Relaxed structures from a DFT study of the CsCl-type RuSi(110) / 6.7 F atoms per nm² / CsCl-type RuSi(110) junction

They can include metastable forms and reference structures, such as a clean host or a free molecule. Learned potentials proposed many of the starting structures, and made any amorphous part.

The stack (F4Ru51Si51), relaxed in r2SCAN under constraints:
106
Lattice="7.1372 0 0 2.3791 8.4112 0 0 0 35" pbc="T T F"
Si 3.569 0 6.5
Ru 5.948 0.841 6.5
Si 1.19 1.682 6.5
Ru 3.569 2.523 6.5
Si 5.948 3.364 6.5
Ru 1.19 4.206 6.5
Si 3.569 5.047 6.5
Ru 5.948 5.888 6.5
Si 8.327 6.729 6.5
Ru 3.569 7.57 6.5
Si 0 0 8.56
Ru 2.379 0.841 8.56
Si 4.758 1.682 8.56
Ru 7.137 2.523 8.56
Si 2.379 3.364 8.56
Ru 4.758 4.206 8.56
Si 7.137 5.047 8.56
Ru 2.379 5.888 8.56
Si 4.758 6.729 8.56
Ru 7.137 7.57 8.56
Si 3.569 0.001 10.618
Ru 5.935 0.835 10.588
Si 1.173 1.689 10.635
Ru 3.562 2.514 10.602
Si 5.946 3.362 10.63
Ru 1.19 4.211 10.591
Si 3.585 5.041 10.64
Ru 5.961 5.893 10.594
Si 8.33 6.732 10.619
Ru 3.57 7.573 10.575
Ru 2.375 0.801 12.626
Ru 7.154 2.493 12.616
Ru 4.741 4.228 12.617
Ru 2.385 5.916 12.61
Ru 7.14 7.581 12.631
Si 2.354 3.395 12.672
Si 7.108 4.99 12.71
Si 4.759 6.723 12.706
Si 2.393 8.407 12.672
Si 4.783 1.742 12.76
Ru 3.506 2.473 14.642
Ru 1.23 4.289 14.602
Ru 5.982 0.802 14.708
Si 1.178 1.756 14.745
Si 3.566 4.939 14.729
Ru 5.912 5.972 14.675
Ru 3.533 7.545 14.682
Si 5.897 8.377 14.738
Si 8.304 6.768 14.784
F 6.609 4.057 16.166
Si 4.609 1.664 16.524
Ru 2.342 0.749 16.741
Ru 2.3 5.913 16.74
Si 4.83 6.746 16.771
Ru 7.163 7.675 16.779
Si 2.385 8.373 16.803
Si 7.465 4.667 17.469
F 5.329 2.527 17.73
F 3.273 4.108 17.843
F 7.976 3.223 18.009
Si 3.588 0.067 18.807
Ru 6.089 5.991 18.854
Si 8.438 6.698 18.859
Ru 3.647 7.445 18.854
Ru 5.97 0.69 18.962
Si 3.91 5.064 19.016
Si 4.85 1.716 20.837
Si 7.262 4.953 20.766
Si 2.515 8.398 20.823
Ru 2.547 0.787 20.921
Si 2.491 3.268 20.914
Ru 2.472 5.745 20.882
Si 4.893 6.712 20.924
Ru 7.266 2.467 21.002
Ru 4.884 4.165 20.979
Ru 7.295 7.459 20.992
Si 1.292 1.655 22.945
Si 3.71 4.98 22.944
Ru 3.669 7.511 22.948
Si 6.07 8.368 22.926
Ru 6.06 0.784 23.003
Ru 3.691 2.461 22.978
Si 6.115 3.296 22.96
Ru 1.336 4.177 23
Ru 6.064 5.839 23.012
Si 8.439 6.672 22.964
Ru 2.498 0.792 25.018
Si 4.877 1.633 25.018
Ru 7.256 2.474 25.018
Si 2.498 3.315 25.018
Ru 4.877 4.156 25.018
Si 7.256 4.997 25.018
Ru 2.498 5.839 25.018
Si 4.877 6.68 25.018
Ru 7.256 7.521 25.018
Si 2.498 8.362 25.018
Ru 6.066 0.792 27.078
Si 1.308 1.633 27.078
Ru 3.687 2.474 27.078
Si 6.066 3.315 27.078
Ru 1.308 4.156 27.078
Si 3.687 4.997 27.078
Ru 6.066 5.839 27.078
Si 8.445 6.68 27.078
Ru 3.687 7.521 27.078
Si 6.066 8.362 27.078

The stack (F4Ru51Si51), relaxed in r2SCAN under constraints:
106
Lattice="7.1372 0 0 2.3791 8.4112 0 0 0 35" pbc="T T F"
Si 3.569 0 6.5
Ru 5.948 0.841 6.5
Si 1.19 1.682 6.5
Ru 3.569 2.523 6.5
Si 5.948 3.364 6.5
Ru 1.19 4.206 6.5
Si 3.569 5.047 6.5
Ru 5.948 5.888 6.5
Si 8.327 6.729 6.5
Ru 3.569 7.57 6.5
Si 0 0 8.56
Ru 2.379 0.841 8.56
Si 4.758 1.682 8.56
Ru 7.137 2.523 8.56
Si 2.379 3.364 8.56
Ru 4.758 4.206 8.56
Si 7.137 5.047 8.56
Ru 2.379 5.888 8.56
Si 4.758 6.729 8.56
Ru 7.137 7.57 8.56
Si 3.571 0 10.626
Ru 5.935 0.836 10.588
Si 1.179 1.687 10.643
Ru 3.568 2.524 10.59
Si 5.946 3.356 10.636
Ru 8.32 4.2 10.597
Si 3.587 5.039 10.643
Ru 5.95 5.88 10.582
Si 8.33 6.727 10.618
Ru 3.576 7.585 10.558
Ru 2.412 0.814 12.604
Ru 7.165 2.471 12.639
Ru 4.744 4.21 12.626
Ru 2.41 5.928 12.58
Ru 7.137 7.537 12.604
Si 7.129 0.001 12.659
Si 2.371 3.381 12.692
Si 7.097 5.006 12.711
Si 4.735 6.742 12.699
Si 4.744 1.762 12.784
Ru 1.258 4.354 14.56
Ru 3.5 7.638 14.637
Ru 5.859 0.736 14.693
Ru 3.477 2.462 14.717
Si 3.582 4.949 14.721
Ru 5.863 5.96 14.661
Si 1.081 1.814 14.849
Si 8.262 6.739 14.8
Si 5.851 8.374 14.755
F 7.331 2.953 15.858
Si 4.628 1.555 16.728
Ru 2.432 5.981 16.668
Si 4.734 6.719 16.734
Ru 2.279 0.724 16.77
Ru 7.062 7.559 16.792
Si 9.441 8.364 16.779
F 6.6 4.104 17.845
F 1.44 2.571 17.927
F 3.277 4.088 17.871
Si 7.087 2.725 18.558
Si 8.296 6.716 18.749
Si 3.428 0.082 18.832
Ru 5.8 0.828 18.791
Ru 5.906 6.039 18.912
Ru 3.471 7.534 18.894
Si 3.683 5.174 19.019
Si 4.628 1.801 20.722
Si 7.078 0.069 20.818
Si 7.058 5.035 20.822
Ru 2.354 0.876 20.944
Ru 7.047 2.568 20.903
Si 2.283 3.356 20.914
Ru 2.243 5.834 20.864
Si 4.745 6.803 20.892
Ru 7.122 7.636 20.937
Ru 4.647 4.259 20.986
Si 3.51 0.053 22.917
Si 1.113 1.716 22.937
Si 5.882 3.385 22.946
Si 3.494 5.072 22.937
Si 8.252 6.768 22.936
Ru 3.484 7.573 22.94
Ru 5.899 0.882 22.97
Ru 3.496 2.553 22.98
Ru 8.244 4.233 22.958
Ru 5.894 5.941 22.973
Si 7.067 0.033 25
Ru 2.309 0.874 25
Si 4.688 1.715 25
Ru 7.067 2.556 25
Si 2.309 3.397 25
Ru 4.688 4.238 25
Si 7.067 5.079 25
Ru 2.309 5.921 25
Si 4.688 6.762 25
Ru 7.067 7.603 25
Si 3.499 0.033 27.061
Ru 5.878 0.874 27.061
Si 1.12 1.715 27.061
Ru 3.499 2.556 27.061
Si 5.878 3.397 27.061
Ru 8.257 4.238 27.061
Si 3.499 5.079 27.061
Ru 5.878 5.921 27.061
Si 8.257 6.762 27.061
Ru 3.499 7.603 27.061

The stack (F4Ru53Si53), relaxed in r2SCAN under constraints:
110
Lattice="7.1372 0 0 2.3791 8.4112 0 0 0 35" pbc="T T F"
Si 3.569 0 6.5
Ru 5.948 0.841 6.5
Si 1.19 1.682 6.5
Ru 3.569 2.523 6.5
Si 5.948 3.364 6.5
Ru 1.19 4.206 6.5
Si 3.569 5.047 6.5
Ru 5.948 5.888 6.5
Si 8.327 6.729 6.5
Ru 3.569 7.57 6.5
Si 0 0 8.56
Ru 2.379 0.841 8.56
Si 4.758 1.682 8.56
Ru 7.137 2.523 8.56
Si 2.379 3.364 8.56
Ru 4.758 4.206 8.56
Si 7.137 5.047 8.56
Ru 2.379 5.888 8.56
Si 4.758 6.729 8.56
Ru 7.137 7.57 8.56
Ru 5.943 0.839 10.617
Si 1.196 1.676 10.596
Ru 3.576 2.533 10.609
Si 5.947 3.368 10.612
Ru 1.192 4.203 10.619
Si 3.572 5.048 10.604
Ru 5.95 5.889 10.605
Si 8.317 6.734 10.604
Ru 3.562 7.568 10.603
Si 5.944 8.41 10.611
Ru 2.375 0.85 12.632
Si 7.129 0.013 12.7
Si 4.735 1.687 12.695
Ru 7.136 2.505 12.655
Si 2.401 3.356 12.676
Ru 4.775 4.232 12.67
Si 7.148 5.047 12.703
Ru 2.384 5.901 12.662
Si 4.749 6.75 12.666
Ru 7.117 7.546 12.671
Ru 3.547 2.504 14.638
Ru 5.88 0.799 14.72
Si 6.034 3.305 14.651
Ru 8.311 4.219 14.69
Si 3.518 5.076 14.728
Si 8.354 6.773 14.739
Ru 3.596 7.619 14.69
Si 3.571 0.004 14.808
Si 1.238 1.701 14.824
Ru 5.888 5.866 14.78
F 4.42 3.228 16.592
Si 7.281 5.158 16.587
Ru 7.124 2.348 16.702
Ru 2.389 6.01 16.729
Si 2.391 8.392 16.841
Ru 2.411 0.743 16.873
Si 4.769 6.78 16.869
Ru 7.122 7.523 16.882
Si 4.78 1.626 17.081
F 6.289 4.356 17.676
F 3.144 4.304 18.085
F 1.055 3.297 18.332
Ru 6.081 0.728 18.955
Si 8.403 6.685 18.991
Ru 3.594 7.481 18.966
Si 5.982 8.362 19.035
Si 1.235 1.762 19.077
Ru 6.04 6.006 19.132
Ru 3.58 2.277 19.185
Si 3.811 5.156 19.322
Si 4.897 1.617 21.026
Si 7.249 4.891 20.954
Si 2.425 3.311 21.087
Ru 2.433 5.808 21.107
Si 4.892 6.688 21.149
Ru 7.272 7.544 21.148
Si 2.47 8.345 21.069
Ru 2.433 0.677 21.168
Ru 7.246 2.409 21.195
Ru 4.84 4.134 21.153
Si 3.675 4.95 23.148
Ru 6.034 0.755 23.215
Si 1.271 1.596 23.162
Ru 3.655 2.429 23.165
Si 6.047 3.285 23.191
Ru 1.294 4.133 23.173
Ru 6.06 5.806 23.177
Si 8.406 6.656 23.188
Ru 3.645 7.461 23.202
Si 6.045 8.335 23.168
Ru 2.473 0.753 25.227
Si 4.852 1.594 25.227
Ru 7.231 2.435 25.227
Si 2.473 3.276 25.227
Ru 4.852 4.117 25.227
Si 7.231 4.958 25.227
Ru 2.473 5.799 25.227
Si 4.852 6.64 25.227
Ru 7.231 7.482 25.227
Si 2.473 8.323 25.227
Ru 6.042 0.753 27.287
Si 1.284 1.594 27.287
Ru 3.663 2.435 27.287
Si 6.042 3.276 27.287
Ru 1.284 4.117 27.287
Si 3.663 4.958 27.287
Ru 6.042 5.799 27.287
Si 8.421 6.64 27.287
Ru 3.663 7.482 27.287
Si 6.042 8.323 27.287

The stack (F4Ru52Si52), relaxed in r2SCAN under constraints:
108
Lattice="7.1372 0 0 2.3791 8.4112 0 0 0 35" pbc="T T F"
Si 3.569 0 6.5
Ru 5.948 0.841 6.5
Si 1.19 1.682 6.5
Ru 3.569 2.523 6.5
Si 5.948 3.364 6.5
Ru 1.19 4.206 6.5
Si 3.569 5.047 6.5
Ru 5.948 5.888 6.5
Si 8.327 6.729 6.5
Ru 3.569 7.57 6.5
Si 0 0 8.56
Ru 2.379 0.841 8.56
Si 4.758 1.682 8.56
Ru 7.137 2.523 8.56
Si 2.379 3.364 8.56
Ru 4.758 4.206 8.56
Si 7.137 5.047 8.56
Ru 2.379 5.888 8.56
Si 4.758 6.729 8.56
Ru 7.137 7.57 8.56
Ru 5.947 0.852 10.595
Si 1.173 1.692 10.642
Ru 3.573 2.524 10.591
Si 5.95 3.369 10.621
Ru 1.198 4.221 10.611
Si 3.582 5.04 10.639
Ru 5.952 5.885 10.591
Si 8.316 6.739 10.61
Ru 3.553 7.554 10.573
Si 5.944 8.409 10.613
Ru 2.359 0.812 12.581
Ru 7.152 2.526 12.64
Ru 4.736 4.226 12.634
Ru 2.369 5.929 12.643
Ru 7.134 7.576 12.603
Si 0 0.001 12.701
Si 4.804 1.713 12.719
Si 2.397 3.346 12.708
Si 4.78 6.75 12.691
Si 7.13 4.988 12.761
Ru 3.491 2.357 14.595
Si 3.586 5.125 14.602
Ru 5.969 0.73 14.677
Si 1.158 1.696 14.672
Ru 1.366 4.218 14.701
Ru 5.948 5.993 14.665
Ru 3.611 7.622 14.696
Si 8.352 6.712 14.816
Si 5.966 8.403 14.834
F 6.543 4.076 16.069
F 4.355 3.32 16.31
Ru 2.6 5.911 16.747
Ru 2.163 0.91 16.827
Si 4.816 6.787 16.804
Ru 7.141 7.544 16.806
Si 9.451 8.397 16.808
Si 2.731 3.435 16.882
Si 6.387 4.112 17.698
F 5.763 2.63 17.931
F 7.904 3.606 17.946
Si 8.3 6.538 18.791
Si 5.913 8.377 18.762
Si 3.507 4.91 18.863
Ru 5.866 5.905 18.913
Ru 3.554 7.467 18.92
Ru 5.936 0.579 18.994
Ru 3.421 2.386 19.034
Si 1.209 1.486 19.06
Si 2.226 3.264 20.832
Si 7.099 4.811 20.75
Si 4.747 1.558 20.941
Ru 2.304 5.707 20.895
Si 2.333 8.229 20.941
Ru 2.362 0.625 21.047
Ru 7.136 2.315 21.047
Ru 4.704 4.081 20.977
Si 4.722 6.571 20.969
Ru 7.117 7.384 21.023
Si 1.157 1.517 23.008
Ru 3.538 2.345 23.028
Si 5.899 3.213 22.993
Ru 1.17 4.05 23.022
Si 3.546 4.851 22.971
Ru 5.911 5.712 23.045
Si 8.276 6.546 23.004
Ru 3.515 7.37 23.029
Si 5.941 8.221 23.018
Ru 5.907 0.666 23.059
Ru 2.342 0.666 25.066
Si 4.721 1.507 25.066
Ru 7.1 2.348 25.066
Si 2.342 3.189 25.066
Ru 4.721 4.03 25.066
Si 7.1 4.871 25.066
Ru 2.342 5.712 25.066
Si 4.721 6.554 25.066
Ru 7.1 7.395 25.066
Si 2.342 8.236 25.066
Ru 5.91 0.666 27.126
Si 1.152 1.507 27.126
Ru 3.531 2.348 27.126
Si 5.91 3.189 27.126
Ru 1.152 4.03 27.126
Si 3.531 4.871 27.126
Ru 5.91 5.712 27.126
Si 8.29 6.554 27.126
Ru 3.531 7.395 27.126
Si 5.91 8.236 27.126

One of the parted halves (F2Ru27Si27), relaxed in r2SCAN with the first 20 atoms held:
56
Lattice="7.1372 0 0 2.3791 8.4112 0 0 0 35" pbc="T T F"
Si 3.569 0 6.5
Ru 5.948 0.841 6.5
Si 1.19 1.682 6.5
Ru 3.569 2.523 6.5
Si 5.948 3.364 6.5
Ru 1.19 4.206 6.5
Si 3.569 5.047 6.5
Ru 5.948 5.888 6.5
Si 8.327 6.729 6.5
Ru 3.569 7.57 6.5
Si 0 0 8.56
Ru 2.379 0.841 8.56
Si 4.758 1.682 8.56
Ru 7.137 2.523 8.56
Si 2.379 3.364 8.56
Ru 4.758 4.206 8.56
Si 7.137 5.047 8.56
Ru 2.379 5.888 8.56
Si 4.758 6.729 8.56
Ru 7.137 7.57 8.56
Ru 5.937 0.841 10.597
Si 1.175 1.689 10.64
Ru 3.557 2.496 10.621
Si 5.962 3.365 10.615
Ru 1.193 4.202 10.576
Si 3.583 5.043 10.633
Ru 5.962 5.894 10.589
Si 8.331 6.726 10.612
Ru 3.577 7.584 10.573
Si 5.942 8.41 10.628
Ru 7.176 2.515 12.614
Ru 4.759 4.224 12.595
Ru 2.38 5.908 12.563
Ru 7.143 7.577 12.628
Ru 2.342 0.767 12.676
Si 4.792 1.747 12.745
Si 2.374 3.404 12.682
Si 7.141 5 12.741
Si 4.763 6.704 12.701
Si 2.389 8.39 12.685
Ru 1.295 4.306 14.622
Ru 6.004 0.826 14.651
Ru 3.545 2.472 14.653
Si 3.664 4.883 14.727
Ru 5.914 5.931 14.686
Ru 3.453 7.347 14.735
Si 5.908 8.371 14.716
Si 1.164 1.833 14.753
Si 8.254 6.763 14.842
Ru 2.197 0.751 16.591
Si 4.568 1.666 16.633
Si 4.885 6.83 16.731
Ru 7.174 7.732 16.691
Si 9.476 8.378 16.671
F 5.149 2.576 17.817
F 4.302 5.906 17.905

One of the parted halves (F2Ru24Si24), relaxed in r2SCAN with the first 20 atoms held:
50
Lattice="7.1372 0 0 2.3791 8.4112 0 0 0 35" pbc="T T F"
Ru 2.498 0.792 25.018
Si 4.877 1.633 25.018
Ru 7.256 2.474 25.018
Si 2.498 3.315 25.018
Ru 4.877 4.156 25.018
Si 7.256 4.997 25.018
Ru 2.498 5.839 25.018
Si 4.877 6.68 25.018
Ru 7.256 7.521 25.018
Si 2.498 8.362 25.018
Ru 6.066 0.792 27.078
Si 1.308 1.633 27.078
Ru 3.687 2.474 27.078
Si 6.066 3.315 27.078
Ru 1.308 4.156 27.078
Si 3.687 4.997 27.078
Ru 6.066 5.839 27.078
Si 8.445 6.68 27.078
Ru 3.687 7.521 27.078
Si 6.066 8.362 27.078
F 3.184 0.65 17.336
F 5.718 2.604 17.595
Si 8.194 6.83 18.721
Si 5.924 8.353 18.756
Si 6.275 3.524 18.864
Ru 1.352 4.483 18.909
Si 3.691 5.094 18.923
Ru 5.888 0.738 18.989
Ru 5.975 5.894 18.989
Ru 3.549 7.466 19.007
Si 2.512 3.282 20.657
Si 0.088 0.014 20.853
Ru 2.55 0.777 20.915
Si 4.834 1.609 20.887
Ru 7.282 2.523 20.884
Ru 4.856 4.044 20.884
Si 7.294 5.048 20.904
Si 4.85 6.687 20.923
Ru 7.283 7.481 21.041
Ru 2.552 5.814 21.059
Si 1.322 1.65 22.929
Si 6.098 3.296 22.914
Si 6.047 8.379 22.941
Ru 6.084 0.817 22.969
Ru 3.689 2.474 22.982
Ru 1.293 4.153 23.003
Si 3.691 4.968 22.97
Ru 6.03 5.811 22.981
Si 8.456 6.678 22.983
Ru 3.693 7.554 23.005

One of the parted halves (F3Ru27Si27), relaxed in r2SCAN with the first 20 atoms held:
57
Lattice="7.1372 0 0 2.3791 8.4112 0 0 0 35" pbc="T T F"
Si 3.569 0 6.5
Ru 5.948 0.841 6.5
Si 1.19 1.682 6.5
Ru 3.569 2.523 6.5
Si 5.948 3.364 6.5
Ru 1.19 4.206 6.5
Si 3.569 5.047 6.5
Ru 5.948 5.888 6.5
Si 8.327 6.729 6.5
Ru 3.569 7.57 6.5
Si 0 0 8.56
Ru 2.379 0.841 8.56
Si 4.758 1.682 8.56
Ru 7.137 2.523 8.56
Si 2.379 3.364 8.56
Ru 4.758 4.206 8.56
Si 7.137 5.047 8.56
Ru 2.379 5.888 8.56
Si 4.758 6.729 8.56
Ru 7.137 7.57 8.56
Si 3.551 0.004 10.62
Ru 5.942 0.842 10.603
Ru 3.571 2.509 10.603
Ru 1.189 4.198 10.572
Si 3.59 5.035 10.628
Ru 5.959 5.888 10.587
Si 8.335 6.729 10.606
Ru 3.568 7.581 10.554
Si 1.174 1.692 10.65
Si 5.981 3.344 10.651
Ru 2.392 5.905 12.544
Ru 2.394 0.753 12.603
Ru 7.189 2.522 12.644
Ru 4.753 4.215 12.604
Ru 7.156 7.56 12.614
Si 0.023 0.01 12.71
Si 2.34 3.417 12.7
Si 7.13 5.007 12.717
Si 4.738 6.722 12.692
Si 4.745 1.761 12.767
Ru 1.268 4.45 14.633
Ru 5.952 0.857 14.664
Ru 3.396 2.48 14.665
Si 3.645 4.896 14.683
Ru 5.884 5.939 14.666
Si 8.211 6.844 14.742
Ru 3.422 7.337 14.743
Si 5.877 8.373 14.7
Si 0.809 2.142 15.38
F 7.469 3.413 16.406
Ru 2.256 0.679 16.601
Si 4.585 1.623 16.58
Si 7.116 0.038 16.652
Ru 7.208 7.669 16.689
Si 4.903 6.781 16.757
F 5.094 2.497 17.82
F 4.295 5.775 17.845

One of the parted halves (F2Ru27Si27), relaxed in r2SCAN with the first 20 atoms held:
56
Lattice="7.1372 0 0 2.3791 8.4112 0 0 0 35" pbc="T T F"
Si 3.569 0 6.5
Ru 5.948 0.841 6.5
Si 1.19 1.682 6.5
Ru 3.569 2.523 6.5
Si 5.948 3.364 6.5
Ru 1.19 4.206 6.5
Si 3.569 5.047 6.5
Ru 5.948 5.888 6.5
Si 8.327 6.729 6.5
Ru 3.569 7.57 6.5
Si 0 0 8.56
Ru 2.379 0.841 8.56
Si 4.758 1.682 8.56
Ru 7.137 2.523 8.56
Si 2.379 3.364 8.56
Ru 4.758 4.206 8.56
Si 7.137 5.047 8.56
Ru 2.379 5.888 8.56
Si 4.758 6.729 8.56
Ru 7.137 7.57 8.56
Ru 5.937 0.842 10.597
Si 1.175 1.689 10.64
Ru 3.557 2.497 10.621
Si 5.962 3.365 10.615
Ru 1.192 4.202 10.576
Si 3.583 5.043 10.633
Ru 5.962 5.893 10.588
Si 8.331 6.726 10.612
Ru 3.577 7.584 10.572
Si 5.942 8.41 10.628
Ru 7.176 2.514 12.615
Ru 4.76 4.223 12.595
Ru 2.38 5.908 12.562
Ru 7.143 7.576 12.628
Ru 2.342 0.767 12.676
Si 4.792 1.747 12.745
Si 2.374 3.404 12.682
Si 7.142 5 12.742
Si 4.763 6.704 12.702
Si 2.389 8.39 12.686
Ru 1.295 4.307 14.623
Ru 6.003 0.824 14.651
Ru 3.544 2.472 14.654
Si 3.666 4.883 14.727
Ru 5.915 5.931 14.686
Ru 3.452 7.345 14.735
Si 5.908 8.371 14.717
Si 1.163 1.834 14.752
Si 8.253 6.763 14.844
Ru 2.195 0.751 16.59
Si 4.566 1.666 16.634
Si 4.883 6.83 16.732
Ru 7.172 7.732 16.693
Si 9.474 8.375 16.671
F 5.145 2.573 17.821
F 4.299 5.906 17.904

One of the parted halves (F2Ru24Si24), relaxed in r2SCAN with the first 20 atoms held:
50
Lattice="7.1372 0 0 2.3791 8.4112 0 0 0 35" pbc="T T F"
Ru 2.498 0.792 25.018
Si 4.877 1.633 25.018
Ru 7.256 2.474 25.018
Si 2.498 3.315 25.018
Ru 4.877 4.156 25.018
Si 7.256 4.997 25.018
Ru 2.498 5.839 25.018
Si 4.877 6.68 25.018
Ru 7.256 7.521 25.018
Si 2.498 8.362 25.018
Ru 6.066 0.792 27.078
Si 1.308 1.633 27.078
Ru 3.687 2.474 27.078
Si 6.066 3.315 27.078
Ru 1.308 4.156 27.078
Si 3.687 4.997 27.078
Ru 6.066 5.839 27.078
Si 8.445 6.68 27.078
Ru 3.687 7.521 27.078
Si 6.066 8.362 27.078
F 3.194 0.658 17.343
F 5.711 2.601 17.599
Si 8.208 6.818 18.733
Si 5.93 8.355 18.762
Si 6.272 3.522 18.865
Ru 1.352 4.471 18.91
Si 3.689 5.099 18.923
Ru 5.896 0.732 18.988
Ru 5.979 5.894 18.988
Ru 3.555 7.471 19.009
Si 2.512 3.28 20.663
Si 0.09 0.013 20.858
Ru 2.551 0.777 20.917
Si 4.836 1.609 20.883
Ru 7.28 2.52 20.886
Ru 4.858 4.047 20.885
Si 7.294 5.046 20.904
Si 4.852 6.686 20.923
Ru 7.284 7.48 21.041
Ru 2.552 5.815 21.056
Si 1.321 1.65 22.93
Si 6.097 3.296 22.914
Si 6.048 8.38 22.942
Ru 6.083 0.817 22.971
Ru 3.688 2.475 22.981
Ru 1.293 4.153 23.001
Si 3.69 4.969 22.97
Ru 6.03 5.812 22.981
Si 8.456 6.678 22.983
Ru 3.693 7.554 23.005

One of the parted halves (F3Ru27Si27), relaxed in r2SCAN with the first 20 atoms held:
57
Lattice="7.1372 0 0 2.3791 8.4112 0 0 0 35" pbc="T T F"
Si 3.569 0 6.5
Ru 5.948 0.841 6.5
Si 1.19 1.682 6.5
Ru 3.569 2.523 6.5
Si 5.948 3.364 6.5
Ru 1.19 4.206 6.5
Si 3.569 5.047 6.5
Ru 5.948 5.888 6.5
Si 8.327 6.729 6.5
Ru 3.569 7.57 6.5
Si 0 0 8.56
Ru 2.379 0.841 8.56
Si 4.758 1.682 8.56
Ru 7.137 2.523 8.56
Si 2.379 3.364 8.56
Ru 4.758 4.206 8.56
Si 7.137 5.047 8.56
Ru 2.379 5.888 8.56
Si 4.758 6.729 8.56
Ru 7.137 7.57 8.56
Si 3.551 0.004 10.62
Ru 5.942 0.842 10.603
Ru 3.571 2.509 10.603
Ru 1.189 4.198 10.572
Si 3.589 5.035 10.628
Ru 5.958 5.887 10.587
Si 8.335 6.73 10.605
Ru 3.568 7.581 10.554
Si 1.173 1.693 10.65
Si 5.98 3.344 10.651
Ru 2.391 5.905 12.544
Ru 2.393 0.754 12.603
Ru 7.188 2.523 12.644
Ru 4.752 4.215 12.604
Ru 7.156 7.561 12.613
Si 0.022 0.01 12.711
Si 2.339 3.417 12.7
Si 7.13 5.007 12.717
Si 4.738 6.722 12.692
Si 4.745 1.762 12.768
Ru 1.268 4.45 14.633
Ru 5.952 0.857 14.664
Ru 3.395 2.48 14.666
Si 3.645 4.896 14.683
Ru 5.884 5.939 14.666
Si 8.212 6.844 14.741
Ru 3.422 7.337 14.743
Si 5.876 8.373 14.7
Si 0.808 2.143 15.383
F 7.469 3.415 16.408
Ru 2.255 0.678 16.601
Si 4.584 1.623 16.579
Si 7.116 0.037 16.651
Ru 7.208 7.668 16.688
Si 4.903 6.78 16.756
F 5.094 2.494 17.821
F 4.293 5.777 17.845

One of the parted halves (FRu24Si24), relaxed in r2SCAN with the first 20 atoms held:
49
Lattice="7.1372 0 0 2.3791 8.4112 0 0 0 35" pbc="T T F"
Ru 2.498 0.792 25.018
Si 4.877 1.633 25.018
Ru 7.256 2.474 25.018
Si 2.498 3.315 25.018
Ru 4.877 4.156 25.018
Si 7.256 4.997 25.018
Ru 2.498 5.839 25.018
Si 4.877 6.68 25.018
Ru 7.256 7.521 25.018
Si 2.498 8.362 25.018
Ru 6.066 0.792 27.078
Si 1.308 1.633 27.078
Ru 3.687 2.474 27.078
Si 6.066 3.315 27.078
Ru 1.308 4.156 27.078
Si 3.687 4.997 27.078
Ru 6.066 5.839 27.078
Si 8.445 6.68 27.078
Ru 3.687 7.521 27.078
Si 6.066 8.362 27.078
F 5.79 2.561 17.537
Si 3.692 5.16 18.846
Si 8.379 6.724 18.842
Si 6.273 3.467 18.851
Ru 1.392 4.359 18.949
Si 6.023 8.267 18.906
Ru 5.872 0.71 18.965
Ru 6.02 5.827 18.981
Ru 3.681 7.518 18.99
Si 2.477 3.295 20.785
Si 2.48 8.408 20.822
Si 4.854 1.613 20.89
Ru 7.245 2.488 20.888
Ru 4.832 4.064 20.883
Si 7.291 5.025 20.901
Si 4.866 6.675 20.908
Ru 2.539 0.81 20.956
Ru 2.536 5.852 21.027
Ru 7.259 7.487 21.009
Si 6.081 3.297 22.906
Ru 6.075 0.8 22.97
Si 1.313 1.646 22.953
Ru 3.689 2.485 22.986
Ru 1.3 4.15 22.975
Si 3.692 4.98 22.966
Ru 6.039 5.81 22.973
Si 8.457 6.683 22.985
Ru 3.702 7.543 23.001
Si 6.049 8.384 22.953

One of the parted halves (FRu27Si27), relaxed in r2SCAN with the first 20 atoms held:
55
Lattice="7.1372 0 0 2.3791 8.4112 0 0 0 35" pbc="T T F"
Si 3.569 0 6.5
Ru 5.948 0.841 6.5
Si 1.19 1.682 6.5
Ru 3.569 2.523 6.5
Si 5.948 3.364 6.5
Ru 1.19 4.206 6.5
Si 3.569 5.047 6.5
Ru 5.948 5.888 6.5
Si 8.327 6.729 6.5
Ru 3.569 7.57 6.5
Si 0 0 8.56
Ru 2.379 0.841 8.56
Si 4.758 1.682 8.56
Ru 7.137 2.523 8.56
Si 2.379 3.364 8.56
Ru 4.758 4.206 8.56
Si 7.137 5.047 8.56
Ru 2.379 5.888 8.56
Si 4.758 6.729 8.56
Ru 7.137 7.57 8.56
Si 3.561 0 10.63
Ru 5.934 0.839 10.596
Si 1.175 1.689 10.638
Ru 3.557 2.498 10.621
Si 5.965 3.364 10.62
Ru 1.198 4.208 10.579
Si 3.586 5.041 10.635
Ru 5.959 5.89 10.587
Si 8.331 6.726 10.609
Ru 3.575 7.583 10.576
Ru 7.178 2.511 12.606
Ru 4.756 4.226 12.604
Ru 2.383 5.912 12.578
Ru 7.14 7.563 12.626
Ru 2.35 0.768 12.678
Si 4.78 1.758 12.736
Si 2.366 3.398 12.687
Si 7.143 4.994 12.73
Si 4.767 6.707 12.704
Si 2.392 8.394 12.676
Ru 5.998 0.839 14.626
Ru 1.276 4.304 14.625
Ru 3.53 2.474 14.66
Si 3.636 4.898 14.718
Ru 5.928 5.93 14.687
Ru 3.468 7.381 14.734
Si 5.939 8.372 14.716
Si 1.151 1.832 14.802
Si 8.273 6.768 14.8
Ru 2.27 0.76 16.61
Si 4.63 1.683 16.619
Si 7.131 0.06 16.651
Si 4.977 6.884 16.673
Ru 7.244 7.74 16.681
F 5.23 2.631 17.77
